Relaxed structures: Fm-3m LaMg3(111) on Pbcn Mo2C(010)

2 cells of LaMg3(111) on 2 of Mo2C(010), with [10-1] along [001]; the film is strained by +3.2% and −1.4% in the plane and −0.2% along its normal. The learned potential PET-MAD placed the film on the substrate, for up to three pairs of terminations. DFT then relaxed up to 6 Å on each side of the interface, with the rest of the substrate held and the rest of the film rigid, and the same atoms of each slab alone.

The interface (16 C, 6 La, 18 Mg and 32 Mo atoms), relaxed in r2SCAN+rVV10:
72
Lattice="0 5.2073 0 -9.4419 0 0 0 0 38.4" pbc="T T F"
C -7.083 3.9 7.107
C -2.362 3.9 7.107
Mo -5.833 0.239 7.44
Mo -1.112 0.239 7.44
Mo -8.335 2.352 7.442
Mo -3.614 2.352 7.442
C -7.082 1.297 8.638
C -2.361 1.297 8.638
Mo -5.819 3.008 8.654
Mo -1.098 3.008 8.654
Mo -8.344 4.793 8.654
Mo -3.623 4.793 8.654
Mo -5.933 0.425 10.23
Mo -1.212 0.425 10.23
Mo -8.231 2.175 10.229
Mo -3.51 2.175 10.229
C -4.721 3.903 10.239
C 0 3.903 10.239
C -4.721 1.301 11.698
C 0 1.301 11.698
Mo -5.929 3.016 11.696
Mo -1.208 3.016 11.696
Mo -8.236 4.793 11.699
Mo -3.515 4.793 11.699
Mo -5.877 0.42 13.242
Mo -1.147 0.421 13.244
Mo -8.294 2.181 13.249
Mo -3.565 2.18 13.241
C -7.088 3.906 13.242
C -2.354 3.906 13.243
C -7.089 1.301 14.743
C -2.341 1.296 14.735
Mo -5.854 3.013 14.671
Mo -1.123 3.026 14.692
Mo -8.312 4.784 14.688
Mo -3.593 4.79 14.668
Mo -3.506 2.178 16.244
Mo -5.968 0.402 16.29
Mo -1.21 0.433 16.299
Mo -8.212 2.176 16.316
C -9.429 3.91 16.292
C -4.746 3.893 16.259
Mo -3.463 4.879 17.502
Mo -5.962 2.888 17.561
Mo -1.204 2.919 17.583
Mo -8.211 4.895 17.619
C -4.721 1.285 17.821
C -0.012 1.302 17.914
Mg -3.551 2.587 19.21
Mg -8.279 2.578 19.484
La -5.713 0.031 19.834
La -1.296 0.061 19.86
Mg -8.246 0.073 22.124
Mg -3.644 2.655 22.123
Mg -0.504 2.673 22.369
Mg -5.077 0.053 23.103
La -6.85 2.66 23.877
La -1.957 0.051 23.961
Mg -8.411 0.053 25.133
Mg -3.69 2.657 25.133
Mg -5.22 0.052 26.223
Mg -0.499 2.656 26.223
Mg -2.06 0.055 27.213
Mg -6.781 2.659 27.213
La -8.416 0.057 28.387
La -3.696 2.661 28.387
Mg -5.301 0.052 29.913
Mg -0.58 2.656 29.913
Mg -2.174 0.051 30.23
Mg -6.895 2.654 30.23
Mg -8.495 0.052 31.472
Mg -3.774 2.656 31.472

The strained slab of Fm-3m LaMg3(111) alone (6 La and 18 Mg atoms), relaxed in r2SCAN+rVV10:
24
Lattice="0 5.2073 0 -9.4419 0 0 0 0 25.6" pbc="T T F"
Mg -3.516 2.652 6.343
La -5.038 0.048 7.581
La -1.839 0.048 7.952
Mg -7.116 2.652 8.165
Mg -8.061 0.049 9.606
Mg -3.65 2.652 9.585
Mg -0.373 2.652 10.08
Mg -5.017 0.049 10.742
La -1.926 0.049 11.573
La -6.735 2.653 11.601
Mg -8.334 0.05 12.75
Mg -3.613 2.654 12.75
Mg -5.143 0.049 13.841
Mg -0.422 2.652 13.841
Mg -1.983 0.052 14.831
Mg -6.704 2.655 14.831
La -8.34 0.054 16.004
La -3.619 2.657 16.004
Mg -5.224 0.049 17.531
Mg -0.503 2.652 17.531
Mg -2.097 0.047 17.848
Mg -6.818 2.651 17.848
Mg -8.418 0.049 19.09
Mg -3.697 2.653 19.09

The interface (16 C, 6 La, 18 Mg and 32 Mo atoms), relaxed in r2SCAN+rVV10:
72
Lattice="0 5.2073 0 -9.4419 0 0 0 0 38.4" pbc="T T F"
C -7.083 3.9 7.259
C -2.362 3.9 7.259
Mo -5.833 0.239 7.592
Mo -1.112 0.239 7.592
Mo -8.335 2.352 7.594
Mo -3.614 2.352 7.594
C -7.082 1.297 8.79
C -2.361 1.297 8.79
Mo -5.819 3.008 8.806
Mo -1.098 3.008 8.806
Mo -8.344 4.793 8.806
Mo -3.623 4.793 8.806
Mo -5.933 0.425 10.382
Mo -1.212 0.425 10.382
Mo -8.231 2.175 10.381
Mo -3.51 2.175 10.381
C -4.721 3.903 10.39
C 0 3.903 10.39
C -4.721 1.301 11.85
C 0 1.301 11.85
Mo -5.929 3.016 11.848
Mo -1.208 3.016 11.848
Mo -8.236 4.793 11.851
Mo -3.515 4.793 11.851
Mo -5.871 0.421 13.401
Mo -1.16 0.42 13.387
Mo -8.287 2.183 13.397
Mo -3.574 2.181 13.394
C -7.073 3.901 13.392
C -2.369 3.904 13.395
Mo -5.855 3.022 14.847
Mo -1.13 3.02 14.821
Mo -8.302 4.797 14.826
Mo -3.6 4.778 14.85
C -7.072 1.301 14.899
C -2.382 1.304 14.881
Mo -1.203 0.429 16.379
Mo -8.187 2.212 16.45
Mo -3.524 2.163 16.434
C -9.405 3.923 16.412
Mo -5.961 0.419 16.482
C -4.755 3.885 16.458
Mo -1.251 2.932 17.643
Mo -8.192 4.926 17.729
Mo -3.513 4.877 17.713
Mo -5.947 2.893 17.819
C -9.423 1.335 17.958
C -4.688 1.282 18.065
Mg -1.184 0.042 19.266
Mg -5.89 0.059 19.63
La -3.368 2.544 19.944
La -8.556 2.585 20.075
Mg -1.007 0.12 22.044
Mg -5.836 2.713 21.968
Mg -7.308 0.105 23.016
Mg -4.144 0.09 23.199
Mg -2.443 2.705 23.3
Mg -8.817 2.706 23.755
La -0.961 0.1 25.186
La -5.682 2.703 25.186
Mg -7.299 0.099 26.247
Mg -2.578 2.703 26.247
Mg -4.129 0.095 27.344
Mg -8.85 2.698 27.344
Mg -0.953 0.098 28.334
Mg -5.674 2.701 28.334
La -7.308 0.1 29.523
La -2.587 2.704 29.523
Mg -4.218 0.097 30.663
Mg -8.939 2.701 30.663
Mg -1.102 0.094 31.265
Mg -5.823 2.698 31.265

The strained slab of Fm-3m LaMg3(111) alone (6 La and 18 Mg atoms), relaxed in r2SCAN+rVV10:
24
Lattice="0 5.2073 0 -9.4419 0 0 0 0 25.6" pbc="T T F"
Mg -0.309 0.102 6.566
La -2.847 2.707 7.617
Mg -6.237 0.103 7.89
La -8.841 2.707 8.496
Mg -1.325 0.104 9.467
Mg -5.655 2.707 9.498
Mg -7.462 0.104 10.731
Mg -4.215 0.104 10.727
Mg -2.415 2.708 10.875
Mg -8.812 2.709 11.767
La -1.008 0.105 12.788
La -5.729 2.709 12.788
Mg -7.346 0.105 13.849
Mg -2.625 2.708 13.849
Mg -4.175 0.1 14.945
Mg -8.896 2.704 14.945
Mg -1 0.103 15.936
Mg -5.721 2.707 15.936
La -7.354 0.106 17.125
La -2.633 2.709 17.125
Mg -4.264 0.102 18.265
Mg -8.985 2.706 18.265
Mg -1.149 0.1 18.867
Mg -5.869 2.704 18.867

The interface (16 C, 6 La, 18 Mg and 32 Mo atoms), relaxed in r2SCAN+rVV10:
72
Lattice="0 5.2073 0 -9.4419 0 0 0 0 38.4" pbc="T T F"
C -7.083 1.304 7.126
C -2.362 1.304 7.126
Mo -6.102 3.021 7.348
Mo -1.381 3.021 7.348
Mo -8.051 4.79 7.349
Mo -3.33 4.79 7.349
Mo -5.931 0.409 8.72
Mo -1.21 0.409 8.72
Mo -8.233 2.192 8.721
Mo -3.513 2.192 8.721
C -9.44 3.905 8.656
C -4.719 3.905 8.656
C -4.721 1.301 10.202
C -0.001 1.301 10.202
Mo -5.919 3.012 10.174
Mo -1.198 3.012 10.174
Mo -8.246 4.797 10.176
Mo -3.526 4.797 10.176
Mo -5.875 0.409 11.719
Mo -1.155 0.409 11.719
Mo -8.287 2.193 11.72
Mo -3.566 2.193 11.72
C -7.081 3.904 11.712
C -2.36 3.904 11.712
C -7.087 1.302 13.197
C -2.354 1.299 13.194
Mo -5.89 3.021 13.21
Mo -1.169 3.02 13.213
Mo -8.28 4.788 13.201
Mo -3.557 4.797 13.192
Mo -5.917 0.411 14.73
Mo -8.238 2.201 14.749
Mo -3.502 2.215 14.736
C -4.7 3.917 14.714
C -0.004 3.906 14.725
Mo -1.219 0.4 14.761
C -4.694 1.323 16.219
C -0.028 1.299 16.249
Mo -5.916 3.03 16.187
Mo -8.277 4.782 16.231
Mo -3.523 4.792 16.232
Mo -1.19 3.038 16.258
Mo -6.02 0.407 17.566
Mo -8.155 2.184 17.611
Mo -3.393 2.187 17.628
Mo -1.31 0.419 17.681
C -7.096 3.905 17.836
C -2.381 3.925 17.923
Mg -5.79 2.736 19.189
Mg -1.153 2.734 19.51
La -3.714 0.011 19.846
La -8.126 5.194 19.842
Mg -1.265 0.024 22.06
Mg -6.176 2.638 22.092
Mg -3.02 2.623 22.297
Mg -7.596 0.038 23.114
La -9.383 2.642 23.831
La -4.462 0.023 23.906
Mg -1.48 0.033 25.093
Mg -6.201 2.637 25.093
Mg -7.731 0.032 26.183
Mg -3.01 2.635 26.183
Mg -4.571 0.035 27.173
Mg -9.292 2.638 27.173
La -1.486 0.037 28.347
La -6.207 2.64 28.347
Mg -7.812 0.032 29.873
Mg -3.091 2.635 29.873
Mg -4.685 0.03 30.19
Mg -9.406 2.634 30.19
Mg -1.564 0.032 31.432
Mg -6.285 2.636 31.432
